Relaxed structures from a DFT study of gaseous W(CO)(NO); name: carbonyl(nitrosyl)tungsten

They can include metastable forms and fragments. An ion may have rearranged or come apart. Learned potentials proposed many of the starting structures.

The neutral form of W(CO)(NO) (1 C, 1 N, 2 O and 1 W atoms, doublet), relaxed in ωB97X-D3(BJ):
5
pbc="F F F"
W 0.589 1.219 0.352
C -1.027 0.268 0.723
O -1.997 -0.326 0.933
N 1.066 -0.123 -0.664
O 1.368 -1.039 -1.345

The cation of W(CO)(NO) (1 C, 1 N, 2 O and 1 W atoms, charge +1, triplet), relaxed in ωB97X-D3(BJ):
5
pbc="F F F"
W 0.468 1.237 0.58
C -1.255 0.188 0.41
O -2.185 -0.434 0.287
N 1.24 -0.07 -0.34
O 1.733 -0.922 -0.938

The anion of W(CO)(NO) (1 C, 1 N, 2 O and 1 W atoms, charge -1, singlet), relaxed in ωB97X-D3(BJ):
5
pbc="F F F"
W 0.709 1.034 0.621
C -1.064 0.339 0.631
O -2.157 -0.096 0.634
N 1.11 -0.21 -0.541
O 1.402 -1.066 -1.345
